Relaxed structures: amorphous Sb42Ge6Se32Te20

A learned potential made each cell by melting and quenching, and DFT then relaxed it at 0 K.

A cell of the glass, with its volume free (6 Ge, 42 Sb, 32 Se and 20 Te atoms), relaxed in r2SCAN+rVV10:
100
Lattice="14.8089 0 0 0 14.8089 0 0 0 14.8089" pbc="T T T"
Te 8.976 4.541 0.044
Se 14.622 14.575 0.19
Ge 14.019 5.039 0.281
Sb 3.974 0.098 0.514
Te 5.767 6.612 0.519
Sb 2.663 3.942 0.768
Te 12.213 6.812 0.817
Se 13.428 2.721 1.038
Se 1.433 9.284 1.165
Te 10.737 14.304 1.324
Te 6.297 2.506 1.357
Ge 13.108 12.579 1.491
Te 11.066 10.132 1.64
Se 0.934 5.547 1.828
Sb 1.163 11.768 1.837
Sb 8.251 6.938 1.945
Sb 3.955 9.251 1.931
Sb 8.56 11.446 2.019
Te 2.074 1.49 2.117
Sb 4.765 4.518 2.753
Se 5.341 13.037 2.885
Se 7.111 9.36 2.984
Te 10.333 3.81 3.451
Sb 12.883 2.655 3.699
Sb 3.366 11.508 3.761
Sb 14.091 8.435 3.859
Sb 11.316 0.196 3.994
Se 7.478 5.372 4.061
Te 13.485 13.127 4.139
Te 7.372 1.139 4.331
Sb 11.725 10.215 4.448
Sb 4.216 2.174 4.474
Te 9.162 12.29 4.624
Se 2.304 6.639 4.676
Se 1.593 3.309 4.996
Se 10.052 8.063 5.087
Te 13.01 6.149 5.206
Sb 6.535 13.442 5.17
Se 0.706 9.892 5.507
Sb 6.022 6.969 5.56
Ge 2.994 8.814 5.618
Sb 7.804 9.298 5.648
Sb 10.021 4.102 6.269
Te 3.093 14.635 6.359
Sb 0.712 1.27 6.538
Se 12.336 2.885 6.74
Te 5.189 3.551 6.876
Sb 2.136 5.141 6.85
Sb 8.245 1.856 7.115
Se 10.039 14.717 7.341
Sb 14.529 6.788 7.447
Se 11.138 10.621 7.363
Se 4.646 11.773 7.633
Sb 7.341 5.845 7.857
Sb 10.932 8.111 7.919
Sb 1.908 12.112 7.901
Se 13.922 13.337 8.297
Te 3.007 8.131 8.414
Se 8.363 8.251 8.442
Se 1.352 2.656 8.666
Sb 11.485 1.479 8.835
Sb 3.922 1.933 8.84
Sb 5.346 9.728 8.941
Se 9.602 3.121 9.43
Se 13.322 5.492 9.378
Sb 0.793 9.69 9.353
Sb 12.551 11.068 9.612
Se 8.565 11.965 9.577
Sb 5.476 6.437 10.067
Se 2.403 13.471 10.101
Te 6.894 0.867 10.28
Ge 0.082 13.594 10.448
Se 11.178 8.91 10.63
Te 3.901 4.216 10.7
Sb 10.608 13.078 10.675
Sb 0.397 6.352 10.984
Se 4.758 10.822 11.217
Sb 8.886 10.066 11.334
Se 14.3 0.857 11.406
Se 7.669 6.167 11.561
Se 14.155 11.888 11.954
Te 12.053 3.875 12.145
Sb 5.226 14.248 12.071
Sb 1.431 9.77 12.203
Sb 8.36 1.564 12.601
Se 14.242 8.138 12.616
Sb 14.798 4.044 12.741
Te 3.234 7.437 12.815
Se 10.251 11.686 12.841
Ge 5.093 9.207 12.948
Se 3.991 1.572 13.096
Sb 12.764 14.486 13.133
Sb 10.583 6.358 13.339
Ge 7.017 7.694 13.293
Sb 6.421 3.617 13.574
Te 7.304 14.14 13.988
Sb 1.878 13.082 14.194
Sb 11.336 1.958 14.288
Se 8.953 8.622 14.278
Se 4.944 10.755 14.793

A cell of the glass, with its volume free (6 Ge, 42 Sb, 32 Se and 20 Te atoms), relaxed in r2SCAN+rVV10:
100
Lattice="14.7448 0 0 0 14.7448 0 0 0 14.7448" pbc="T T T"
Sb 14.716 1.862 0.249
Se 14.044 11.07 0.428
Te 3.378 4.227 0.723
Se 1.291 7.582 0.691
Sb 8.523 8.565 0.847
Sb 10.36 10.783 0.834
Sb 9.033 14.653 0.806
Sb 13.411 5.984 0.918
Se 7.357 4.719 1.249
Sb 5.898 11.528 1.4
Se 11.06 4.82 1.78
Se 6.827 0.907 1.871
Te 0.999 14.239 1.877
Se 3.991 9.863 1.988
Se 11.912 0.954 2.062
Sb 5.663 6.523 2.111
Se 11.41 8.807 2.251
Sb 3.511 0.577 2.536
Te 0.113 3.7 2.557
Sb 0.554 10.801 2.743
Ge 12.291 3.143 2.861
Te 9.394 12.54 2.867
Sb 8.215 2.74 3.116
Sb 14.63 7.986 3.187
Sb 7.064 8.749 3.421
Te 4.738 13.117 3.863
Se 13.245 11.828 4.046
Sb 4.253 5.379 4.459
Sb 11.36 0.247 4.615
Se 2.081 7.752 4.615
Sb 11.132 9.929 4.697
Sb 2.616 2.188 4.841
Se 8.677 0.512 4.945
Se 11.67 2.872 5.137
Te 6.33 3.416 5.141
Sb 0.171 0.629 5.214
Se 12.819 7.958 5.312
Te 9.022 7.798 5.409
Sb 2.638 11.544 5.375
Se 4.989 7.403 5.917
Te 6.762 11.369 6.171
Sb 4.311 0.539 6.516
Sb 13.57 12.214 6.733
Te 1.294 4.586 7.015
Sb 1.896 13.804 6.961
Sb 9.006 1.96 7.14
Sb 1.637 7.371 7.236
Sb 6.771 6.126 7.417
Se 0.654 10.476 7.358
Se 11.426 11.017 7.403
Sb 4.438 10.569 7.517
Sb 13.693 1.875 7.6
Sb 8.477 9.644 7.695
Te 11.289 0.343 7.835
Sb 13.603 8.114 7.847
Se 12.418 5.703 8.273
Se 7.489 0.254 8.4
Se 4.887 4.729 8.527
Se 3.701 1.489 8.899
Se 4.333 12.69 9.105
Te 6.55 8.276 9.283
Sb 14.459 4.557 9.356
Te 8.807 4.602 9.511
Te 14.702 14.66 9.557
Ge 5.918 1.438 9.741
Te 8.265 11.893 10.046
Te 10.665 8.334 10.108
Ge 6.381 3.825 10.163
Te 0.689 7.052 10.571
Sb 1.303 11.96 10.588
Sb 11.789 12.214 10.681
Te 11.476 2.615 10.771
Se 13.817 10.611 11.124
Ge 8.379 6.64 11.292
Sb 5.654 12.18 11.323
Se 2.452 3.26 11.627
Sb 12.12 6.424 11.734
Se 5.9 0.134 11.774
Sb 13.548 1.038 11.927
Se 4.402 6.703 11.859
Sb 9.856 10.401 11.9
Ge 8.593 14.668 11.912
Te 2.976 10.077 12.448
Sb 6.27 5.051 12.504
Se 1.524 13.658 12.578
Sb 2.099 5.586 12.786
Te 11.793 13.844 13.014
Se 9.978 5.598 13.173
Se 8.326 2.118 13.252
Sb 10.754 3.083 13.447
Te 13.932 4.355 13.414
Sb 0.071 9.101 13.585
Se 8.169 12.946 13.801
Sb 2.707 1.951 13.881
Se 12.315 7.997 13.853
Se 6.559 9.644 14.041
Sb 4.273 8.323 14.505
Ge 5.801 3.194 14.599
Sb 2.354 12.118 14.557
Se 4.686 13.266 14.577

A cell of the glass, with its volume free (6 Ge, 42 Sb, 32 Se and 20 Te atoms), relaxed in r2SCAN+rVV10:
100
Lattice="14.733 0 0 0 14.733 0 0 0 14.733" pbc="T T T"
Te 4.221 6.9 0.076
Sb 9.835 12.512 0.119
Se 2.042 1.386 0.423
Sb 10.768 8.954 0.388
Sb 8.13 0.12 0.484
Ge 2.322 5.174 0.509
Se 13.342 14.228 0.513
Sb 6.526 5.323 0.633
Se 5.524 2.93 0.779
Se 10.086 4.551 0.818
Sb 12.148 6.286 0.917
Se 6.825 9.319 1.209
Se 13.85 3.477 1.406
Sb 11.373 2.319 1.585
Ge 7.804 11.451 1.583
Te 5.894 13.299 1.673
Ge 0.665 14.588 1.74
Se 0.792 6.438 1.849
Te 12.942 10.376 1.763
Sb 3.219 3.119 2.028
Se 1.744 12.498 2.056
Sb 11.825 12.969 2.287
Se 9.091 0.812 2.815
Sb 2.498 8.254 2.757
Te 6.485 5.88 3.436
Se 12.258 6.475 3.527
Sb 7.043 8.722 3.81
Se 0.109 0.549 3.907
Sb 13.603 4.269 3.885
Sb 9.349 4.756 3.941
Se 8.456 11.492 3.927
Sb 7.331 2.536 3.985
Se 9.62 8.204 3.962
Se 3.851 0.513 4.125
Se 11.471 2.775 4.286
Se 0.619 9.327 4.321
Se 3.318 6.64 4.578
Te 4.353 11.121 4.73
Sb 2.025 13.425 4.698
Sb 6.487 12.965 4.819
Sb 2.268 2.332 5.304
Sb 0.429 6.959 5.533
Se 12.869 13.379 5.593
Te 4.57 3.735 6.248
Sb 12.852 10.055 6.203
Se 7.977 1.753 6.38
Se 9.655 5.129 6.539
Sb 9.531 7.728 6.555
Sb 10.575 12.826 6.648
Te 6.693 7.531 6.777
Se 12.937 7.577 6.954
Sb 2.553 8.055 7.09
Sb 5.538 1.214 7.243
Te 7.5 11.582 7.324
Te 1.952 0.386 7.373
Se 0.623 4.527 7.43
Sb 0.564 11.18 7.403
Sb 4.999 10.052 7.505
Sb 13.543 0.104 7.752
Te 10.582 0.371 8.285
Sb 13.009 3.954 8.495
Sb 4.137 6.3 8.712
Te 11.588 11.014 8.677
Sb 7.307 4.257 8.923
Se 0.751 9.076 8.952
Sb 6.916 13.671 9.119
Te 3.311 12.116 9.165
Sb 2.333 4.164 9.432
Sb 13.887 12.546 9.551
Se 5.822 2.224 9.66
Se 10.126 6.952 9.774
Te 9.763 3.232 10.084
Sb 12.782 6.415 10.144
Te 6.282 9.301 10.177
Te 14.113 2.048 10.278
Sb 9.362 13.578 10.608
Sb 3.022 0.799 11.09
Se 6.629 5.488 11.125
Sb 2.074 10.236 11.139
Te 1.144 6.081 11.206
Sb 3.876 7.881 11.177
Sb 5.522 12.026 11.181
Ge 8.762 9.874 11.38
Sb 8.527 1.386 11.822
Sb 9.071 5.92 11.942
Se 3.408 3.15 12.342
Te 1.09 13.946 12.455
Se 5.031 14.6 12.488
Te 12.211 5.005 12.566
Sb 12.257 9.102 12.572
Se 7.909 11.933 12.638
Se 12.465 11.675 12.685
Sb 13.861 2.777 13.039
Ge 1.407 4.238 13.098
Se 8.417 8.188 13.158
Te 10.806 0.978 13.434
Se 3.85 10.816 13.364
Te 0.154 8.745 13.514
Sb 3.363 13.203 14.206
Ge 14.374 11.429 14.281

A cell of the glass, with its volume free (6 Ge, 42 Sb, 32 Se and 20 Te atoms), relaxed in r2SCAN+rVV10:
100
Lattice="14.6287 0 0 0 14.6287 0 0 0 14.6287" pbc="T T T"
Sb 12.868 4.037 0.142
Se 3.973 6.702 0.158
Se 6.872 3.635 0.327
Sb 5.117 0.185 0.412
Se 10.901 7.232 0.947
Se 2.823 13.674 0.874
Sb 9.729 0.364 1.017
Se 7.655 9.111 0.982
Se 10.629 11.347 1.111
Sb 8.361 6.308 1.154
Sb 13.92 1.714 1.521
Ge 4.647 4.164 1.589
Se 6.461 12.859 1.58
Te 1.088 10.048 1.945
Te 0.284 5.718 2.104
Sb 12.264 14.093 2.139
Sb 4.579 8.248 2.223
Sb 2.045 1.153 2.437
Te 10.302 4.271 2.699
Sb 8.654 10.803 2.798
Sb 13.006 9.447 2.894
Se 5.076 2.148 3.226
Se 6.154 6.429 3.16
Sb 2.695 5.055 3.758
Sb 3.131 12.063 3.81
Sb 13.34 3.187 3.928
Te 10.14 8.752 4.215
Te 0.921 13.806 4.191
Sb 9.489 2.17 4.508
Sb 14.118 7.279 4.519
Sb 2.448 7.903 4.469
Se 6.081 10.224 4.583
Se 13.123 11.349 4.703
Sb 11.983 0.777 4.877
Sb 6.46 3.619 4.862
Te 1.313 2.857 5.032
Te 9.384 13.004 5.137
Te 4.705 13.822 5.507
Sb 7.266 7.962 5.552
Se 11.702 5.413 5.837
Sb 10.955 10.812 6.058
Sb 4.197 4.653 6.408
Te 2.176 10.866 6.355
Ge 9.983 3.949 6.565
Te 4.566 7.415 6.589
Sb 6.528 11.674 6.749
Te 6.91 1.698 6.958
Te 13.874 8.586 7.401
Sb 2.416 13.686 7.374
Ge 9.866 0.065 7.513
Se 0.441 4.759 7.649
Se 8.112 9.448 7.607
Te 8.175 5.543 7.656
Se 14.218 1.073 7.921
Sb 11.428 7.169 7.946
Sb 4.351 10.375 8.287
Se 11.801 13.026 8.295
Se 10.888 2.715 8.512
Te 3.339 1.847 8.59
Sb 5.997 3.85 8.639
Sb 1.253 6.879 8.813
Se 4.196 12.838 9.305
Se 8.249 13.962 9.307
Ge 0.83 2.829 9.36
Se 0.535 12.199 9.482
Sb 12.65 5.103 9.63
Sb 9.756 11.842 9.579
Se 5.447 6.715 9.907
Sb 7.608 8.042 9.993
Sb 13.637 14.311 9.982
Se 11.027 8.929 10.292
Ge 9.991 3.298 10.715
Sb 13.442 9.398 10.791
Se 6.331 10.284 10.8
Se 14.271 6.82 10.971
Se 2.358 9.578 10.952
Te 2.855 4.662 11.053
Te 7.536 2.594 11.18
Sb 3.583 1.817 11.447
Se 10.627 5.479 11.35
Sb 2.389 12.308 11.354
Se 1.426 0.545 11.813
Te 11.47 1.549 12.009
Sb 4.551 8.776 12.155
Te 10.738 12.122 12.197
Se 14.192 3.537 12.605
Se 5.62 13.86 12.65
Sb 6.12 4.686 12.721
Sb 9.331 14.483 12.78
Te 7.751 6.931 12.945
Ge 1.597 4.615 13.363
Te 13.216 9.225 13.669
Sb 6.573 11.66 13.862
Sb 0.431 11.469 14.048
Se 4.224 10.608 14.056
Se 13.613 13.467 14.135
Sb 10.139 9.294 14.172
Sb 1.418 7.132 14.46
Se 2.936 2.974 14.56
Sb 10.176 3.026 14.618

A cell of the glass, with its volume free (6 Ge, 42 Sb, 32 Se and 20 Te atoms), relaxed in r2SCAN+rVV10:
100
Lattice="14.7284 0 0 0 14.7284 0 0 0 14.7284" pbc="T T T"
Sb 2.198 11.992 0.021
Se 1.285 4.99 0.055
Te 14.497 10.769 0.175
Sb 8.569 0.884 0.721
Sb 9.013 11.232 0.893
Sb 12.429 13.838 1.317
Sb 11.827 4.557 1.354
Sb 9.369 6.135 1.543
Se 2.217 7.855 1.502
Se 11.181 9.875 1.484
Sb 14.374 8.271 1.948
Se 7.131 3.083 2.037
Te 6.545 13.915 1.964
Sb 0.56 3.69 2.193
Se 2.683 12.679 2.576
Te 6.919 8.548 2.742
Te 3.281 3.292 2.922
Sb 4.841 10.774 2.897
Sb 5.198 6.136 3.215
Sb 10.567 0.147 3.289
Ge 2.992 8.948 3.512
Sb 6.005 1.343 3.702
Te 14.264 5.772 3.744
Te 11.629 2.685 3.779
Te 0.26 0.645 3.965
Ge 8.683 3.825 4.016
Se 13.21 11.868 4.038
Se 0.926 9.645 4.463
Sb 0.975 12.32 4.624
Sb 12.111 8.802 4.927
Se 3.66 7.23 4.979
Sb 2.689 1.671 5.144
Se 8.074 1.528 5.28
Te 10.827 6.267 5.254
Te 9.887 10.484 5.265
Sb 6.806 11.833 5.288
Sb 8.125 8.046 5.367
Te 6.66 5.309 5.459
Sb 11.76 13.472 5.61
Te 4.441 13.206 5.957
Sb 14.011 0.276 6.539
Se 6.154 9.612 6.534
Se 1.445 3.385 6.62
Sb 12.679 2.786 6.886
Sb 0.552 7.659 6.982
Se 5.016 2.399 7.05
Se 10.556 1.257 7.266
Se 13.097 9.057 7.314
Sb 3.229 10.709 7.527
Sb 8.663 12.693 7.557
Sb 10.381 4.995 7.882
Sb 7.441 2.749 7.993
Se 3.427 6.057 8.285
Se 2.169 14.681 8.313
Se 8.682 6.942 8.402
Sb 0.987 12.368 8.45
Sb 3.219 3.503 8.64
Se 14.536 5.654 8.592
Sb 4.747 14.166 8.779
Sb 7.346 10.567 9.009
Se 1.453 8.976 9.073
Te 7.866 0.176 9.381
Se 13.406 2.213 9.427
Te 12.154 12.438 9.437
Sb 12.26 6.427 9.598
Sb 10.85 0.794 9.847
Ge 10.714 10.147 9.861
Sb 4.659 11.496 9.911
Ge 1.859 6.672 10.116
Se 6.357 4.067 10.248
Ge 7.45 6.17 10.28
Te 9.857 3.367 10.697
Te 5.773 8.09 10.671
Se 4.081 0.758 11.235
Sb 12.571 3.991 11.218
Se 8.97 11.452 11.316
Te 1.242 12.1 11.348
Sb 1.249 0.695 11.534
Se 1.336 3.466 11.491
Te 12.463 9.36 11.817
Se 9.092 6.462 12.045
Sb 13.177 12.13 12.128
Se 13.134 0.541 12.294
Sb 4.285 6.464 12.452
Se 2.677 8.456 12.658
Se 7.462 1.14 13.069
Sb 7.949 9.858 13.127
Te 5.872 11.721 13.523
Ge 2.231 3.15 13.648
Sb 4.978 0.683 13.699
Se 4.559 3.273 14.007
Sb 7.843 5.109 13.962
Se 1.613 0.892 14.206
Te 10.311 13.341 14.182
Se 10.752 2.877 14.33
Te 13.233 6.739 14.328
Sb 10.746 8.098 14.38
Se 5.952 6.885 14.478
Sb 13.071 1.596 14.632
Sb 4.069 9.752 14.715

A cell of the glass, with its volume free (6 Ge, 42 Sb, 32 Se and 20 Te atoms), relaxed in r2SCAN+rVV10:
100
Lattice="14.7619 0 0 0 14.7619 0 0 0 14.7619" pbc="T T T"
Sb 10.583 7.098 0.309
Sb 4.864 11.103 0.296
Se 2.388 0.76 0.523
Te 13.912 6.5 0.455
Te 4.425 7.498 0.582
Se 2.204 4.526 0.723
Ge 9.539 0.832 0.781
Se 8 6.398 0.794
Ge 13.789 2.444 1.135
Te 10.68 13.101 1.178
Se 10.773 9.544 1.345
Te 5.932 13.53 1.381
Ge 3.217 2.628 1.738
Te 11.228 2.871 1.725
Se 1.637 11.744 1.729
Sb 14.011 10.563 1.836
Se 5.538 2.76 1.858
Sb 0.207 4.564 2.35
Sb 14.027 0.002 2.501
Sb 7.628 11.484 2.829
Se 8.247 0.997 2.904
Sb 2.069 14.196 2.858
Te 5.089 10.324 3.211
Te 10.952 6.132 3.265
Ge 8.164 6.514 3.306
Sb 12.559 12.453 3.45
Sb 5.136 6.353 3.856
Sb 10.938 8.9 3.86
Te 2.18 2.569 4.123
Te 2.305 6.679 4.122
Se 8.367 8.849 4.212
Sb 10.012 0.175 4.612
Sb 11.521 2.614 4.57
Sb 5.118 3.508 4.593
Se 13.686 1.183 4.847
Te 8.126 3.785 5.088
Sb 2.24 9.332 5.072
Se 7.422 12.865 5.109
Sb 4.772 12.931 5.163
Se 1.591 13.077 5.561
Te 14.261 9.256 5.751
Se 13.921 5.057 6.113
Sb 5.74 7.047 6.615
Sb 8.332 1.345 6.692
Te 10.595 11.157 6.721
Te 4.773 0.634 6.827
Ge 2.041 4.837 6.836
Sb 14.239 12.238 6.8
Se 10.494 6.76 7
Sb 7.286 10.584 7.192
Se 4.667 11.384 7.26
Sb 1.796 0.624 7.384
Te 4.853 4.509 7.518
Sb 3.443 8.651 7.626
Sb 13.731 2.985 7.742
Sb 8.702 4.956 7.696
Ge 12.712 6.23 7.842
Se 10.095 2.743 8.086
Se 1.826 6.719 8.451
Se 13.913 14.565 8.463
Sb 13.828 8.524 8.72
Sb 10.406 13.27 8.654
Se 1.368 3.109 8.793
Sb 7.533 12.929 8.835
Sb 11.041 9.431 8.987
Te 1.067 11.305 8.981
Se 12.625 4.537 9.546
Sb 3.408 14.151 9.467
Te 7.157 8.928 9.57
Sb 4.649 1.964 10.111
Sb 4.412 6.337 10.24
Se 11.32 11.594 10.481
Se 7.021 0.861 10.559
Sb 14.327 13.069 10.601
Sb 10.382 6.812 11.2
Sb 7.79 11.351 11.207
Se 12.787 7.805 11.277
Sb 8.783 2.65 11.495
Se 6.553 5.255 11.521
Se 1.572 14.552 11.478
Te 4.207 8.908 11.563
Se 10.404 0.605 11.826
Te 2.6 5.158 12.088
Te 5.226 12.356 12.085
Se 4.024 1.963 12.63
Te 0.468 10.552 12.672
Sb 13.554 4.986 12.813
Se 10.905 4.823 12.909
Se 9.651 8.601 12.935
Sb 9.14 13.482 13.135
Sb 6.459 14.731 13.333
Sb 2.378 7.711 13.405
Se 13.934 2.499 13.534
Sb 5.362 4.081 13.561
Sb 6.695 7.977 13.622
Sb 1.77 12.825 13.739
Se 7.771 2.692 13.916
Sb 12.843 11.562 14.145
Se 14.131 13.831 14.256
Se 7.304 10.305 14.68
